Relaxed point defects in GaAlO3 (C2/m)

Each is one defect in a periodic cell, named by the atoms that it adds and removes. Nearby atoms may have rearranged, and its site needn't be the most stable one. Unless it was free, the lattice is the bulk crystal's, which may come from another functional.

One O vacancy (Al20Ga20O59, charge +2), loosely relaxed in r2SCAN:
99
Lattice="4.5989 -7.3859 5.5426 4.5989 7.3859 5.5426 -2.8069 0 11.0978" pbc="T T T"
Ga 0.255 0 0.555
Al 0.74 -1.682 4.743
Al 0.739 1.683 4.744
O 2.552 -1.446 5.163
O 2.553 1.449 5.165
O 2.59 -4.438 5.261
O 2.59 4.439 5.26
O 0.618 0.001 5.744
Al 2.472 0 6.52
Al 2.458 -2.988 6.617
Al 2.459 2.988 6.615
O 4.272 -2.976 6.922
O 4.277 0 6.876
O 4.272 2.976 6.922
O 4.21 -5.932 6.983
O 4.21 5.933 6.984
Ga -0.71 0 7.136
Ga 5.313 -4.482 7.235
Ga 5.316 -1.486 7.195
Ga 5.316 1.486 7.195
Ga 5.313 4.482 7.235
O 2.094 -1.466 7.639
O 2.093 1.467 7.639
O 2.072 -4.427 7.725
O 2.072 4.427 7.725
O -0.261 0 8.905
O 5.731 -4.417 9.027
O 5.807 -1.442 8.984
O 5.808 1.441 8.984
O 5.732 4.417 9.027
Ga 2.525 -1.47 9.434
Ga 2.525 1.471 9.434
Ga 2.552 -4.418 9.487
Ga 2.552 4.419 9.486
O 3.578 0 9.736
O 3.625 -5.915 9.751
O 3.59 -2.932 9.763
O 3.591 2.933 9.763
O 3.626 5.914 9.751
Al -0.564 -1.467 10.047
Al -0.565 1.467 10.048
Al 5.403 -2.897 10.1
Al 5.367 0 10.116
Al 5.403 2.896 10.099
O 1.194 -1.481 10.744
O 1.194 1.482 10.744
O 1.185 -4.423 10.757
O 7.28 0 10.811
O 1.184 4.423 10.757
O -0.755 0 11.326
O 5.222 -1.453 11.433
O 5.222 1.454 11.434
O 5.215 -4.367 11.513
O 5.216 4.368 11.513
Al 1.001 -2.944 12.109
Al 0.99 0.001 12.107
Al 1.001 2.945 12.109
Al 6.978 -1.505 12.175
Al 6.978 1.505 12.174
O 2.844 -5.907 12.405
O 2.814 -2.933 12.42
O 2.814 0.001 12.414
O 2.814 2.935 12.42
O 2.844 5.909 12.405
Ga 3.86 -1.464 12.738
Ga 3.86 1.465 12.738
Ga 3.824 -4.401 12.777
Ga 3.824 4.403 12.777
O 0.704 -4.456 13.233
O 0.634 -1.467 13.218
O 6.633 0 13.229
O 0.633 1.469 13.218
O 0.704 4.458 13.233
O 4.271 -4.44 14.535
O 4.294 -1.492 14.512
O 4.294 1.492 14.512
O 4.271 4.44 14.535
Ga 1.106 -4.454 15.028
Ga 1.132 -1.485 14.982
Ga 7.157 -0.001 14.974
Ga 1.132 1.487 14.982
Ga 1.107 4.455 15.027
O 2.136 -2.975 15.325
O 2.152 0.001 15.306
O 2.137 2.976 15.325
O 2.096 -6.02 15.419
O 2.096 6.021 15.42
Al 3.957 -2.954 15.643
Al 3.977 0 15.608
Al 3.957 2.955 15.643
O 5.799 0.001 16.251
O 3.806 -4.449 16.985
O 3.818 -1.494 16.954
O 3.819 1.494 16.953
O 3.806 4.45 16.985
Al 5.623 -1.499 17.577
Al 5.624 1.5 17.577
O 5.238 0.001 18.625
Ga 5.527 0.001 20.351

One Ga vacancy (Al20Ga19O60, charge -3), loosely relaxed in r2SCAN:
99
Lattice="4.5989 -7.3859 5.5426 4.5989 7.3859 5.5426 -2.8069 0 11.0978" pbc="T T T"
O 1.112 0 3.487
Al 0.835 -1.471 4.569
Al 0.836 1.472 4.569
O 2.558 -4.446 5.194
O 2.632 -1.486 5.235
O 2.633 1.487 5.234
O 2.558 4.446 5.194
O 0.684 0 5.95
Al 2.442 -2.994 6.574
Al 2.45 0.001 6.593
Al 2.443 2.995 6.574
O 4.13 -5.975 6.942
O 4.255 -3.059 6.888
O 4.263 0 6.887
O 4.255 3.059 6.889
O 4.13 5.976 6.941
Ga -0.758 0.001 7.119
Ga 5.283 -4.617 7.193
Ga 5.246 -1.539 7.169
Ga 5.246 1.54 7.17
Ga 5.283 4.619 7.193
O 1.997 -4.445 7.666
O 2.147 -1.505 7.675
O 2.146 1.507 7.675
O 1.998 4.446 7.666
O -0.277 0 8.893
O 5.797 -4.447 8.963
O 5.648 -1.506 8.956
O 5.649 1.506 8.957
O 5.798 4.446 8.964
Ga 2.512 -4.621 9.436
Ga 2.512 4.621 9.436
Ga 2.55 -1.54 9.462
Ga 2.549 1.541 9.462
O 3.669 -5.978 9.689
O 3.54 -3.061 9.742
O 3.531 0 9.744
O 3.54 3.061 9.741
O 3.668 5.978 9.688
Al 5.344 0 10.039
Al 5.353 -2.995 10.056
Al -0.613 -1.421 10.119
Al -0.613 1.421 10.118
Al 5.353 2.995 10.056
O 1.171 -4.449 10.744
O 1.225 -1.535 10.749
O 7.111 -0.002 10.679
O 1.225 1.535 10.749
O 1.171 4.449 10.744
O -0.685 0.001 11.307
O 5.237 -4.443 11.439
O 5.163 -1.487 11.396
O 5.163 1.487 11.396
O 5.237 4.444 11.439
Al 1.029 -2.974 12.079
Al 6.96 -1.466 12.066
Al 0.944 0 12.097
Al 6.959 1.468 12.067
Al 1.029 2.974 12.079
O 2.831 -5.89 12.403
O 2.851 -2.974 12.423
O 2.816 0 12.418
O 2.851 2.974 12.422
O 2.832 5.891 12.402
Ga 3.858 -1.475 12.743
Ga 3.857 1.475 12.743
Ga 3.894 -4.444 12.752
Ga 3.894 4.445 12.752
O 6.666 0.001 13.144
O 0.688 -4.449 13.197
O 0.717 -1.498 13.211
O 0.718 1.499 13.21
O 0.689 4.45 13.196
Ga 8.488 0 13.854
O 4.301 -4.45 14.533
O 4.27 -1.499 14.519
O 4.269 1.499 14.519
O 4.301 4.45 14.533
Ga 1.094 -4.445 14.978
Ga 1.132 -1.475 14.987
Ga 1.132 1.476 14.987
Ga 1.094 4.445 14.978
O 2.158 -5.891 15.327
O 2.137 -2.975 15.307
O 2.173 0 15.311
O 2.138 2.975 15.307
O 2.158 5.891 15.326
Al 4.045 0 15.632
Al 3.96 -2.974 15.65
Al 3.961 2.974 15.65
O 5.674 0 16.423
O 3.819 -4.448 16.984
O 3.764 -1.535 16.98
O 3.764 1.535 16.98
O 3.819 4.449 16.985
Al 5.602 -1.421 17.61
Al 5.602 1.421 17.611
O 5.266 0.001 18.837
Ga 5.747 0 20.611

One Ga vacancy (Al20Ga19O60, charge -2, atomic moments summing to 0.9 μB), loosely relaxed in r2SCAN:
99
Lattice="4.5989 -7.3859 5.5426 4.5989 7.3859 5.5426 -2.8069 0 11.0978" pbc="T T T"
O 1.102 -0.001 3.489
Al 0.837 -1.478 4.582
Al 0.836 1.479 4.58
O 2.559 -4.442 5.193
O 2.629 -1.484 5.234
O 2.628 1.484 5.234
O 2.559 4.443 5.194
O 0.673 -0.001 5.948
Al 2.444 -2.987 6.575
Al 2.452 0.001 6.593
Al 2.444 2.989 6.575
O 4.139 -5.978 6.939
O 4.258 -3.05 6.886
O 4.265 0.001 6.884
O 4.258 3.052 6.887
O 4.139 5.978 6.941
Ga -0.758 0 7.13
Ga 5.286 -4.599 7.194
Ga 5.252 -1.533 7.169
Ga 5.252 1.534 7.169
Ga 5.287 4.601 7.194
O 2.014 -4.448 7.662
O 2.138 -1.502 7.676
O 2.138 1.503 7.676
O 2.012 4.449 7.663
Ga 3.896 -7.386 8.316
O -0.292 0.001 8.913
O 5.784 -4.448 8.967
O 5.658 -1.502 8.956
O 5.658 1.502 8.956
O 5.782 4.449 8.969
Ga 2.509 -4.601 9.437
Ga 2.509 4.601 9.437
Ga 2.544 -1.533 9.462
Ga 2.543 1.533 9.462
O 3.657 -5.977 9.688
O 3.537 -3.052 9.744
O 3.53 0 9.748
O 3.537 3.051 9.745
O 3.657 5.977 9.69
Al 5.343 0 10.039
Al 5.351 -2.988 10.056
Al -0.619 -1.446 10.109
Al -0.62 1.447 10.109
Al 5.35 2.988 10.057
O 1.171 -4.447 10.747
O 7.123 0.001 10.684
O 1.171 4.447 10.747
O 1.209 -1.522 10.751
O 1.209 1.52 10.751
O -0.695 -0.001 11.309
O 5.237 -4.442 11.437
O 5.167 -1.484 11.397
O 5.166 1.484 11.397
O 5.237 4.442 11.438
Al 1.027 -2.967 12.083
Al 6.958 -1.477 12.051
Al 0.958 0 12.11
Al 6.957 1.479 12.051
Al 1.026 2.967 12.083
O 2.836 -5.889 12.399
O 2.847 -2.968 12.422
O 2.817 0 12.421
O 2.846 2.968 12.421
O 2.838 5.889 12.395
Ga 3.894 -4.436 12.748
Ga 3.858 -1.475 12.741
Ga 3.857 1.474 12.741
Ga 3.894 4.435 12.748
O 6.69 0.001 13.141
O 0.686 -4.442 13.201
O 0.704 -1.494 13.212
O 0.705 1.494 13.212
O 0.687 4.443 13.2
O 4.302 -4.442 14.528
O 4.284 -1.493 14.517
O 4.283 1.494 14.517
O 4.302 4.442 14.528
Ga 1.095 -4.434 14.981
Ga 1.13 -1.474 14.988
Ga 1.13 1.475 14.988
Ga 1.095 4.435 14.981
O 2.15 -5.888 15.334
O 2.142 -2.967 15.307
O 2.172 0.001 15.308
O 2.142 2.968 15.307
O 2.152 5.889 15.331
Al 3.962 -2.967 15.646
Al 4.031 0.001 15.62
Al 3.962 2.968 15.646
O 5.683 0.001 16.42
O 3.817 -4.446 16.982
O 3.78 -1.52 16.979
O 3.779 1.522 16.979
O 3.817 4.447 16.982
Al 5.608 -1.446 17.62
Al 5.608 1.445 17.62
O 5.28 0 18.817
Ga 5.747 0 20.599

One Al vacancy (Al19Ga20O60, charge -3), loosely relaxed in r2SCAN:
99
Lattice="4.5989 -7.3859 5.5426 4.5989 7.3859 5.5426 -2.8069 0 11.0978" pbc="T T T"
Ga 0.942 0.001 1.657
O 1.145 0.001 3.493
Al 0.793 -1.485 4.586
Al 0.793 1.487 4.585
O 2.621 -4.436 5.227
O 2.592 -1.486 5.245
O 2.592 1.488 5.245
O 2.622 4.438 5.227
O 0.635 0.002 5.919
Al 2.476 -2.956 6.582
Al 2.457 0.001 6.576
Al 2.477 2.958 6.582
O 4.34 -5.935 6.936
O 4.298 -2.994 6.918
O 4.279 0.001 6.875
O 4.299 2.997 6.918
O 4.34 5.937 6.936
Ga 5.416 -4.472 7.245
Ga 5.295 -1.492 7.201
Ga -0.738 0.001 7.182
Ga 5.295 1.494 7.201
Ga 5.416 4.475 7.245
O 2.155 -4.441 7.686
O 2.164 -1.478 7.689
O 2.164 1.481 7.689
O 2.154 4.443 7.686
O -0.227 0.001 8.913
O 5.743 -1.468 8.989
O 5.743 1.469 8.989
O 5.667 -4.395 9.059
O 5.667 4.397 9.06
Ga 2.545 -4.411 9.475
Ga 2.504 -1.467 9.507
Ga 2.504 1.469 9.506
Ga 2.545 4.413 9.475
O 3.572 -5.908 9.801
O 3.581 -2.938 9.819
O 3.588 0.001 9.763
O 3.581 2.94 9.819
O 3.572 5.91 9.801
Al 5.394 -2.931 10.135
Al -0.598 -1.453 10.098
Al 5.405 0.001 10.114
Al -0.597 1.453 10.097
Al 5.394 2.933 10.135
O 1.137 -1.709 10.644
O 1.137 1.711 10.644
O 1.167 -4.494 10.727
O 1.167 4.495 10.726
O 7.231 0.001 10.766
O -0.935 0.001 11.219
O 5.263 -1.484 11.449
O 5.263 1.487 11.448
O 5.234 -4.419 11.487
O 5.234 4.421 11.487
Al 0.953 -2.901 12.055
Al 7.119 -1.473 12.121
Al 7.119 1.475 12.121
Al 0.952 2.903 12.055
O 2.821 -5.911 12.389
O 2.775 -2.933 12.441
O 2.848 0.001 12.411
O 2.775 2.935 12.44
O 2.822 5.913 12.389
Ga 3.827 -4.407 12.722
Ga 3.836 -1.44 12.714
Ga 3.837 1.442 12.714
Ga 3.827 4.409 12.722
O 0.63 -4.471 13.17
O 6.738 0.001 13.217
O 0.63 4.473 13.17
O 0.243 -1.761 13.284
O 0.244 1.763 13.283
O 4.26 -4.397 14.474
O 4.296 -1.472 14.504
O 4.296 1.473 14.505
O 4.26 4.398 14.474
Ga 1.107 -4.401 14.946
Ga 1.011 -1.472 14.876
Ga 1.01 1.473 14.876
Ga 1.107 4.402 14.946
Ga 7.138 0.001 15
O 2.154 -5.876 15.217
O 2.07 0 15.212
O 2.154 5.877 15.217
O 2.112 -2.906 15.268
O 2.112 2.907 15.267
Al 3.939 -2.944 15.598
Al 3.912 0.001 15.593
Al 3.939 2.945 15.598
O 5.765 0.001 16.273
O 3.76 -4.347 16.892
O 3.783 -1.442 16.945
O 3.783 1.444 16.945
O 3.759 4.35 16.892
Al 5.595 -1.469 17.601
Al 5.595 1.471 17.601
O 5.267 0.001 18.737
Ga 5.755 0.001 20.528

One Al vacancy (Al19Ga20O60, charge -2, atomic moments summing to 0.9 μB), relaxed in r2SCAN:
99
Lattice="4.5989 -7.3859 5.5426 4.5989 7.3859 5.5426 -2.8069 0 11.0978" pbc="T T T"
Ga 0.824 0.003 1.633
O 1.125 0.001 3.451
Al 0.785 -1.476 4.554
Al 0.785 1.479 4.555
O 2.604 -4.429 5.21
O 2.584 -1.475 5.232
O 2.584 1.478 5.231
O 2.603 4.43 5.21
O 0.625 0 5.894
Al 2.444 -2.946 6.564
Al 2.434 0.002 6.567
Al 2.442 2.948 6.564
O 4.282 -5.919 6.912
O 4.26 -2.962 6.898
O 4.258 0.001 6.871
O 4.258 2.963 6.897
O 4.281 5.924 6.911
Ga 5.328 -4.441 7.208
Ga 5.292 -1.48 7.194
Ga -0.713 0 7.202
Ga 5.292 1.482 7.193
Ga 5.321 4.443 7.205
O 2.106 -4.431 7.668
O 2.117 -1.472 7.682
O 2.117 1.475 7.682
O 2.107 4.435 7.667
O -0.217 0 8.948
O 5.694 -4.409 9.007
O 5.722 -1.465 8.979
O 5.721 1.468 8.979
O 5.699 4.414 9.003
Ga 2.523 -4.418 9.456
Ga 2.493 -1.476 9.491
Ga 2.494 1.481 9.491
Ga 2.523 4.421 9.456
O 3.566 -5.905 9.762
O 3.579 -2.951 9.766
O 3.553 0.002 9.802
O 3.58 2.955 9.765
O 3.566 5.908 9.761
Al 5.385 -2.94 10.109
Al -0.596 -1.441 10.132
Al 5.387 0.002 10.105
Al -0.596 1.442 10.132
Al 5.386 2.944 10.108
O 1.176 -4.489 10.743
O 1.15 -1.711 10.675
O 1.149 1.714 10.673
O 1.176 4.49 10.743
O 7.208 0.001 10.756
O -0.92 0 11.275
O 5.223 -4.429 11.45
O 5.242 -1.486 11.432
O 5.242 1.488 11.432
O 5.223 4.432 11.449
Al 0.991 -2.933 12.061
Al 7.071 -1.476 12.098
Al 7.072 1.48 12.098
Al 0.989 2.93 12.065
O 2.842 -5.918 12.402
O 2.816 -2.945 12.433
O 2.862 -0.001 12.425
O 2.815 2.943 12.434
O 2.843 5.917 12.402
Ga 3.855 -4.423 12.735
Ga 3.866 -1.461 12.731
Ga 3.866 1.46 12.732
Ga 3.855 4.421 12.735
O 0.662 -4.474 13.182
O 6.695 0.002 13.204
O 0.661 4.477 13.181
O 0.394 -1.746 13.306
O 0.383 1.751 13.307
O 4.276 -4.409 14.498
O 4.313 -1.477 14.517
O 4.315 1.478 14.517
O 4.277 4.409 14.499
Ga 1.071 -1.477 14.947
Ga 1.066 1.479 14.941
Ga 1.118 -4.41 14.955
Ga 7.127 0.002 14.983
Ga 1.117 4.41 14.954
O 2.116 0.002 15.233
O 2.155 -5.885 15.255
O 2.139 -2.93 15.31
O 2.138 2.929 15.308
O 2.156 5.884 15.255
Al 3.956 -2.956 15.624
Al 3.948 0.001 15.613
Al 3.955 2.956 15.624
O 5.779 0.001 16.283
O 3.772 -4.359 16.939
O 3.772 4.359 16.942
O 3.794 -1.444 16.957
O 3.795 1.447 16.958
Al 5.616 -1.466 17.616
Al 5.617 1.466 17.617
O 5.281 0.001 18.745
Ga 5.748 0 20.533

One interstitial O atom (Al20Ga20O61, charge -2), loosely relaxed in r2SCAN:
101
Lattice="4.5989 -7.3859 5.5426 4.5989 7.3859 5.5426 -2.8069 0 11.0978" pbc="T T T"
Ga 0.833 0.08 1.72
O 2.009 1.478 2.575
O 0.848 -0.256 3.53
Al 0.905 1.476 4.178
Al 0.722 -1.577 4.655
O 2.581 -4.456 5.229
O 2.596 -1.515 5.224
O 2.504 1.477 5.179
O 2.596 4.469 5.224
O 0.613 -0.154 5.99
Al 2.388 -0.018 6.522
Al 2.387 2.972 6.523
Al 2.493 -2.988 6.571
O 4.242 -5.909 6.872
O 4.308 -3.014 6.858
O 4.222 -0.007 6.861
O 4.222 2.961 6.862
O 4.307 5.968 6.858
Ga 5.251 -1.498 7.228
Ga -0.743 0.013 7.193
Ga 5.248 1.477 7.188
Ga 5.25 4.453 7.228
Ga 5.432 -4.512 7.264
O 2.059 1.477 7.615
O 2.124 -4.426 7.716
O 2.133 -1.516 7.674
O 2.133 4.472 7.675
O 5.705 -1.424 9.006
O -0.296 -0.01 8.964
O 5.731 1.477 8.969
O 5.704 4.377 9.006
O 5.447 -4.177 9.074
Ga 2.53 1.477 9.365
Ga 2.591 -4.416 9.494
Ga 2.488 -1.442 9.455
Ga 2.487 4.396 9.455
O 3.574 0.018 9.663
O 3.574 2.936 9.663
O 3.618 -5.91 9.804
O 3.477 -2.873 9.93
O 3.476 5.826 9.931
Al -0.663 -1.472 10.098
Al 5.368 0.037 10.123
Al -0.617 1.476 10.073
Al 5.368 2.917 10.123
Al 5.321 -2.856 10.199
O 1.195 1.477 10.643
O 1.153 -4.45 10.74
O 1.138 -1.508 10.734
O 1.138 4.462 10.735
O 7.18 0.024 10.771
O -0.734 0 11.384
O 5.211 -4.277 11.535
O 5.265 -1.441 11.463
O 5.177 1.477 11.458
O 5.265 4.395 11.464
Al 1.097 -0.04 12.009
Al 1.097 2.994 12.009
Al 0.987 -2.968 12.092
Al 7.092 -1.444 12.114
Al 7.025 1.477 12.147
O 2.933 -0.161 12.179
O 2.933 3.115 12.18
O 2.801 -5.909 12.419
O 2.784 -2.977 12.498
O 2.784 5.93 12.498
Ga 3.855 -4.445 12.737
Ga 3.919 -1.548 12.747
Ga 3.614 1.477 12.714
Ga 3.92 4.502 12.747
O 1.434 1.476 13.026
O 0.639 -4.441 13.214
O 0.66 -1.453 13.196
O 0.66 4.407 13.196
O 6.723 -0.006 13.259
O 4.303 -4.423 14.508
O 4.261 -1.477 14.534
O 4.212 1.476 14.47
O 4.262 4.429 14.535
Ga 0.938 1.476 14.807
Ga 1.089 -4.442 15.001
Ga 1.089 -1.477 14.988
Ga 7.189 -0.017 15.036
Ga 1.089 4.43 14.989
O 2.157 -5.909 15.276
O 2.125 -2.962 15.296
O 2.071 0.029 15.286
O 2.071 2.923 15.286
O 2.126 5.915 15.295
Al 3.936 -2.961 15.641
Al 3.908 0.017 15.612
Al 3.907 2.936 15.612
O 5.751 0.017 16.283
O 3.864 -4.433 16.926
O 3.78 -1.463 16.985
O 3.779 1.477 16.962
O 3.78 4.416 16.985
Al 5.586 -1.465 17.635
Al 5.583 1.477 17.622
O 5.238 0.009 18.757
Ga 5.689 0.01 20.543

One interstitial O atom (Al20Ga20O61, charge -1, atomic moments summing to 0.9 μB), loosely relaxed in r2SCAN:
101
Lattice="4.5989 -7.3859 5.5426 4.5989 7.3859 5.5426 -2.8069 0 11.0978" pbc="T T T"
Ga 0.774 0.037 1.687
O 2.2 0.904 2.747
O 0.575 -0.115 3.541
Al 0.752 1.488 4.516
Al 0.698 -1.542 4.619
O 2.582 -4.429 5.207
O 2.554 -1.446 5.176
O 2.542 1.49 5.243
O 2.586 4.44 5.205
O 0.6 -0.016 5.953
Al 2.451 -2.962 6.547
Al 2.402 0.012 6.541
Al 2.415 2.955 6.533
O 4.283 5.936 6.847
O 4.251 -5.906 6.872
O 4.264 -2.967 6.861
O 4.231 0 6.869
O 4.237 2.959 6.877
Ga 5.321 -4.457 7.219
Ga 5.274 -1.477 7.196
Ga -0.752 0.028 7.207
Ga 5.27 1.478 7.185
Ga 5.271 4.443 7.199
O 2.094 4.442 7.65
O 2.095 -4.423 7.67
O 2.102 -1.486 7.651
O 2.071 1.486 7.655
O 5.624 -4.35 9.016
O 5.725 -1.462 8.974
O -0.282 -0.002 8.964
O 5.734 1.476 8.965
O 5.697 4.426 8.986
Ga 2.509 -1.46 9.434
Ga 2.543 1.463 9.406
Ga 2.472 4.38 9.43
Ga 2.486 -4.396 9.458
O 3.584 -0.004 9.708
O 3.576 2.938 9.695
O 3.53 -2.922 9.794
O 3.495 -5.843 9.876
O 3.45 5.806 9.937
Al 5.357 -2.922 10.112
Al -0.639 -1.465 10.09
Al 5.388 0.009 10.091
Al -0.616 1.474 10.079
Al 5.378 2.938 10.089
O 1.174 -1.486 10.732
O 1.191 1.493 10.663
O 1.139 4.438 10.737
O 1.135 -4.422 10.754
O 7.187 0.01 10.755
O 5.247 -1.474 11.426
O -0.753 -0.004 11.376
O 5.217 1.475 11.434
O 5.248 4.431 11.443
O 5.205 -4.397 11.456
Al 1.091 3.02 12.015
Al 1.004 -2.957 12.081
Al 7.065 -1.464 12.092
Al 1.062 0 12.051
Al 7.032 1.474 12.116
O 2.903 -0.059 12.297
O 2.931 3.064 12.257
O 2.823 -2.96 12.429
O 2.791 -5.892 12.471
O 2.802 5.937 12.491
Ga 3.864 -4.432 12.738
Ga 3.906 -1.503 12.726
Ga 3.784 1.501 12.705
Ga 3.911 4.497 12.744
O 1.204 1.561 13.064
O 0.642 -4.423 13.209
O 0.691 -1.479 13.179
O 6.724 -0.008 13.234
O 0.677 4.44 13.189
O 4.289 -4.413 14.52
O 4.289 -1.476 14.513
O 4.261 1.493 14.483
O 4.294 4.435 14.526
Ga 1.002 1.449 14.917
Ga 1.105 -4.433 14.984
Ga 1.091 -1.462 14.968
Ga 7.211 -0.014 15.01
Ga 1.104 4.428 14.977
O 2.154 -5.905 15.298
O 2.128 -2.946 15.303
O 2.124 0.012 15.29
O 2.097 2.932 15.307
O 2.142 5.911 15.291
Al 3.939 -2.945 15.633
Al 3.952 0.015 15.605
Al 3.919 2.952 15.622
O 5.769 0.014 16.282
O 3.838 -4.455 16.988
O 3.795 -1.469 16.967
O 3.79 1.479 16.959
O 3.792 4.436 16.971
Al 5.601 -1.449 17.626
Al 5.589 1.485 17.623
O 5.238 0.015 18.752
Ga 5.708 0.005 20.529

One interstitial Ga atom (Al20Ga21O60, charge +3), loosely relaxed in r2SCAN:
101
Lattice="4.5989 -7.3859 5.5426 4.5989 7.3859 5.5426 -2.8069 0 11.0978" pbc="T T T"
Ga -0.377 -0.174 2.312
O 1.112 0.121 3.333
Al 0.804 -1.46 4.545
Al 0.755 1.476 4.627
O 2.588 -1.422 5.124
O 2.588 4.376 5.124
O 2.592 -4.421 5.162
O 2.588 1.477 5.187
O 0.604 0.011 5.829
Al 2.392 -2.847 6.401
Al 2.456 0.019 6.534
Al 2.456 2.936 6.533
O 4.194 -2.884 6.71
O 4.193 5.839 6.712
O 4.266 -0.021 6.844
O 4.266 2.977 6.843
O 4.321 -5.91 6.89
Ga 5.327 -1.506 7.141
Ga 5.328 4.462 7.141
Ga -0.702 0.003 7.198
Ga 5.263 1.478 7.183
O 2.246 -4.433 7.625
O 2.053 -1.464 7.598
O 2.106 1.477 7.635
O 2.053 4.418 7.598
Ga 4.223 -4.258 7.85
O 5.71 -4.555 8.874
O 5.694 -1.543 8.935
O 5.695 4.497 8.936
O -0.212 -0.014 8.956
O 5.698 1.477 8.956
Ga 2.53 -1.499 9.364
Ga 2.591 1.477 9.407
Ga 2.53 4.453 9.364
Ga 2.263 -4.47 9.51
O 3.567 -3.093 9.533
O 3.566 6.047 9.533
O 3.471 -5.912 9.627
O 3.577 -0.043 9.714
O 3.577 2.998 9.715
Al 5.378 -0.024 10.011
Al -0.511 1.477 10.034
Al 5.378 2.978 10.012
Al 5.402 -2.971 10.088
Al -0.567 -1.465 10.107
O 1.256 -1.499 10.73
O 7.19 -0.01 10.704
O 1.256 4.454 10.731
O 1.321 1.477 10.756
O 1.141 -4.438 10.88
O 5.203 -4.444 11.37
O 5.212 -1.509 11.379
O -0.665 0.105 11.438
O 5.231 1.478 11.413
O 5.212 4.463 11.379
Al 6.991 -1.585 11.943
Al 7.004 1.477 11.897
Al 1.146 -0.056 12.008
Al 1.146 3.011 12.007
Al 1.047 -2.952 12.147
O 2.854 -5.908 12.406
O 2.89 -2.954 12.361
O 2.89 5.908 12.362
O 2.912 0.006 12.459
O 2.912 2.949 12.459
Ga 3.897 -4.434 12.741
Ga -1.131 1.477 12.723
Ga 3.92 -1.492 12.765
Ga 3.943 1.477 12.772
Ga 3.919 4.447 12.764
O 0.748 -1.462 13.188
O 6.843 0.002 13.167
O 0.698 1.477 13.244
O 0.748 4.417 13.189
O 0.689 -4.413 13.274
O 4.388 -4.418 14.499
O 4.437 -1.442 14.53
O 4.505 1.476 14.548
O 4.434 4.397 14.529
Ga 1.216 -4.424 15.028
Ga 1.175 -1.475 14.954
Ga 1.176 4.429 14.955
Ga 6.857 0.036 15.051
Ga 1.173 1.477 15.056
O 2.232 -5.909 15.324
O 2.237 -2.93 15.269
O 2.211 0.006 15.275
O 2.211 2.947 15.275
O 2.236 5.884 15.27
Al 4.032 -2.968 15.652
Al 3.978 -0.007 15.69
Al 3.978 2.962 15.688
O 5.739 0.007 16.425
O 3.933 -4.536 16.982
O 3.856 -1.505 16.968
O 3.807 1.478 16.994
O 3.856 4.458 16.967
Al 5.645 -1.479 17.691
Al 5.597 1.477 17.761
O 5.287 -0.018 18.818
Ga 5.815 -0.008 20.572

One interstitial Ga atom (Al20Ga21O60, charge +1), loosely relaxed in r2SCAN:
101
Lattice="4.5989 -7.3859 5.5426 4.5989 7.3859 5.5426 -2.8069 0 11.0978" pbc="T T T"
Ga 0.67 0.001 1.708
O 1.143 0.043 3.48
Al 0.797 -1.474 4.577
Al 0.727 1.505 4.627
O 2.663 -4.35 5.177
O 2.583 -1.44 5.236
O 2.619 4.398 5.223
O 2.485 1.485 5.352
O 0.58 -0.002 5.918
Al 2.437 -2.922 6.564
Al 2.375 0.009 6.643
Al 2.383 2.965 6.641
O 4.348 -5.858 6.88
O 4.243 -2.936 6.921
O 4.215 0.021 6.85
O 4.221 2.966 6.881
O 4.254 5.911 6.911
Ga 5.333 -4.369 7.249
Ga 5.255 -1.446 7.213
Ga -0.78 -0.008 7.195
Ga 5.256 1.491 7.203
Ga 5.283 4.43 7.221
O 2.111 -4.457 7.636
O 2.072 -1.475 7.71
O 2.08 4.473 7.683
O 2.065 1.487 7.761
O 5.773 -4.432 9.024
O 5.76 -1.462 8.962
O -0.348 -0.004 8.967
O 5.753 1.492 8.95
O 5.72 4.438 8.994
Ga 2.507 -4.399 9.426
Ga 2.516 -1.459 9.495
Ga 2.527 1.479 9.546
Ga 2.522 4.435 9.453
O 3.559 -5.864 9.773
O 3.566 -2.941 9.756
O 3.586 0.002 9.803
O 3.567 2.967 9.796
O 3.585 5.902 9.763
Al -0.683 -1.511 10.013
Al -0.673 1.501 10.036
Al 5.389 -2.933 10.111
Al 5.436 0.01 10.06
Al 5.399 2.962 10.096
O 1.169 -4.419 10.744
O 1.075 -1.518 10.705
O 7.279 -0.009 10.745
O 1.081 1.503 10.739
O 1.156 4.459 10.739
O 5.428 1.515 11.34
O 5.293 -1.504 11.369
O -0.903 0.007 11.395
O 5.236 4.429 11.44
O 5.192 -4.401 11.467
Al 7.244 1.591 11.912
Al 7.081 -1.519 12.025
Al 0.784 -0.088 12.008
Al 0.948 3.025 12.009
Al 0.995 -2.938 12.08
O 2.478 -0.101 12.332
O 2.827 -5.881 12.408
O 2.812 -2.851 12.422
O 2.743 2.93 12.397
O 2.828 5.862 12.409
Ga 3.818 -4.354 12.728
Ga 3.851 -1.319 12.734
Ga 3.868 4.348 12.702
Ga 5.064 0.675 12.985
O 0.672 -4.409 13.176
O 0.459 -1.518 13.201
O 6.857 0.09 13.227
O 0.685 1.513 13.247
O 0.609 4.443 13.188
Ga 2.78 1.37 13.371
O 4.253 -4.398 14.504
O 4.257 4.386 14.491
O 4.218 -1.477 14.594
O 4.251 1.541 14.602
Ga 1.136 -4.38 14.933
Ga 1.046 -1.444 14.944
Ga 1.08 4.407 14.952
Ga 7.195 0.007 15.08
Ga 0.855 1.508 15.112
O 2.095 0.107 15.157
O 2.1 2.877 15.215
O 2.124 -5.879 15.276
O 2.109 -2.883 15.306
O 2.122 5.868 15.272
Al 3.921 -2.94 15.621
Al 3.936 -0.028 15.739
Al 3.934 3 15.703
O 5.774 0.019 16.281
O 3.773 -4.382 16.96
O 3.782 -1.428 17.011
O 3.786 1.475 16.995
O 3.752 4.402 16.951
Al 5.606 -1.476 17.645
Al 5.615 1.499 17.635
O 5.305 0.013 18.726
Ga 5.749 -0.005 20.49
